Relaxed structures from a DFT study of the aqueous cleavage of the Si-O bond of SiF2-O in the ring SiF2O(SiH2O)3 (a cluster model of SiO2) by HF with H3O⁺; 3 further explicit waters, its parts already together

They can include metastable forms and fragments. Learned potentials proposed many of the starting structures.

The reactants' complex (3 F, 16 H, 8 O and 4 Si atoms, charge +1, singlet), relaxed in B3LYP-D4 in a continuum of water:
31
pbc="F F F"
F -3.509 -2.065 -2.005
Si -2.055 -1.487 -1.697
F -1.065 -2.562 -2.328
O -1.902 -0.085 -2.439
Si -1.318 1.451 -2.58
O -1.09 2.079 -1.092
Si -1.326 2.204 0.517
O -1.024 0.741 1.232
Si -1.68 -0.764 1.377
O -1.847 -1.426 -0.118
F 1.531 -2.625 0.141
O 1.097 -0.655 -1.382
O 1.684 0.762 2.144
O 2.323 -1.825 2.214
O 2.355 1.216 -0.429
H -2.336 2.236 -3.299
H -0.028 1.407 -3.288
H -0.351 3.16 1.065
H -2.728 2.581 0.785
H -3.02 -0.663 1.983
H -0.744 -1.588 2.154
H 1.885 -2.269 1.111
H 1.275 -1.46 -0.792
H 1.431 -0.865 -2.272
H 1.662 0.206 -0.982
H 1.924 1.343 2.884
H 0.711 0.816 2.056
H 2.096 -0.852 2.27
H 1.857 -2.256 2.949
H 2.013 2.074 -0.73
H 2.179 1.171 0.548

The products' complex (3 F, 16 H, 8 O and 4 Si atoms, charge +1, singlet), relaxed in B3LYP-D4 in a continuum of water:
31
pbc="F F F"
F -0.079 1.952 -1.811
Si -0.878 2.018 -0.399
F -2.297 2.399 -1.179
O -1.421 0.561 0.189
Si -2.571 -0.476 -0.436
O -2.241 -0.739 -2.011
Si -1.151 -1.091 -3.185
O 0.318 -1.34 -2.514
Si 1.829 -0.936 -2.041
O 1.837 -0.438 -0.463
F -1.003 3.32 0.556
O 1.318 -2.156 1.576
O 0.984 1.753 3.045
O -0.348 -0.399 2.457
O 0.779 1.78 0.374
H -3.917 0.106 -0.325
H -2.425 -1.716 0.348
H -1.091 0.045 -4.124
H -1.578 -2.338 -3.847
H 2.673 -2.14 -2.175
H 2.324 0.208 -2.827
H 1.696 -1.111 0.252
H -0.769 -0.057 1.614
H 0.901 -3 1.333
H 2.061 -2.387 2.16
H 0.527 2.429 3.573
H 0.313 -1.127 2.174
H 0.184 0.381 2.825
H 1.88 1.681 3.416
H 0.884 1.88 1.361
H 1.261 0.939 0.085

An intermediate (3 F, 16 H, 8 O and 4 Si atoms, charge +1, singlet), relaxed in B3LYP-D4 in a continuum of water:
31
pbc="F F F"
F 1.102 1.62 -1.374
Si 1.494 -0.004 -1.221
F 2.718 0.204 -2.28
O 1.722 0.179 0.436
Si 2.144 -0.962 1.572
O 1.004 -2.135 1.647
Si 0.227 -3.327 0.831
O -0.716 -2.694 -0.353
Si -0.731 -1.964 -1.819
O -0.053 -0.447 -1.714
F 1.943 -1.657 -1.113
O -1.876 1.379 -1.107
O -2.006 0.519 1.362
O 0.14 2.021 1.485
O -0.677 3.607 -0.435
H 3.467 -1.534 1.262
H 2.135 -0.25 2.862
H 1.211 -4.259 0.245
H -0.668 -3.998 1.79
H -0.02 -2.78 -2.819
H -2.139 -1.736 -2.188
H 0.828 1.412 1.064
H -1.454 2.289 -0.966
H -2.075 1.032 -0.177
H -1.16 0.76 -1.461
H -2.777 0.686 1.929
H -1.819 -0.433 1.432
H -0.693 1.452 1.582
H -0.099 2.73 0.802
H -1.201 4.4 -0.232
H 0.028 3.891 -1.042

An intermediate (3 F, 16 H, 8 O and 4 Si atoms, charge +1, singlet), relaxed in B3LYP-D4 in a continuum of water:
31
pbc="F F F"
F 1.827 -0.392 -2.126
Si 1.436 -0.383 -0.494
F 2.898 0.198 -0.107
O 1.139 -0.493 1.364
Si 2.013 0.169 2.646
O 1.992 1.791 2.498
Si 1.182 3.155 2.074
O 0.175 2.831 0.827
Si -0.739 1.854 -0.112
O 0.176 0.62 -0.679
F 1.165 -1.982 -0.523
O -0.395 -0.127 -3.747
O -1.634 -2.592 -0.586
O -1.05 -1.523 1.883
O -2.351 -0.981 -2.466
H 1.283 -0.262 3.851
H 3.4 -0.309 2.598
H 0.387 3.621 3.228
H 2.173 4.154 1.637
H -1.217 2.634 -1.266
H -1.853 1.299 0.683
H -0.724 -2.887 -0.772
H 0.184 -0.94 1.609
H -0.265 -0.634 -4.564
H 0.441 -0.213 -3.241
H -2.179 -3.397 -0.6
H -1.692 -0.834 2.12
H -1.386 -1.926 1.044
H -2.063 -1.606 -1.707
H -1.5 -0.62 -2.996
H -2.825 -0.224 -2.076

An intermediate (3 F, 16 H, 8 O and 4 Si atoms, charge +1, singlet), relaxed in B3LYP-D4 in a continuum of water:
31
pbc="F F F"
F 1.135 -2.35 -2.581
Si 0.645 -1.296 -1.451
F 2.212 -0.896 -1.09
O 0.237 0.247 -1.878
Si -1.221 1.01 -2.048
O -2.092 0.793 -0.659
Si -3.083 -0.332 0.038
O -2.16 -1.349 0.94
Si -0.943 -2.415 1.018
O 0.452 -1.743 0.245
F -0.944 -1.86 -1.624
O -0.749 1.957 1.627
O 2.269 2.084 -1.128
O 1.766 1.673 1.328
O 2.254 -0.948 1.795
H -0.931 2.446 -2.173
H -1.97 0.464 -3.193
H -3.981 0.378 0.962
H -3.8 -1.081 -1.009
H -0.491 -2.546 2.409
H -1.251 -3.688 0.36
H 0.747 1.789 1.446
H -1.233 1.699 0.817
H -0.998 2.879 1.796
H 1.242 -1.454 0.891
H 1.648 1.459 -1.559
H 1.988 2.968 -1.411
H 1.992 0.722 1.525
H 1.993 1.861 0.333
H 2.118 -1.218 2.72
H 3.147 -1.252 1.554
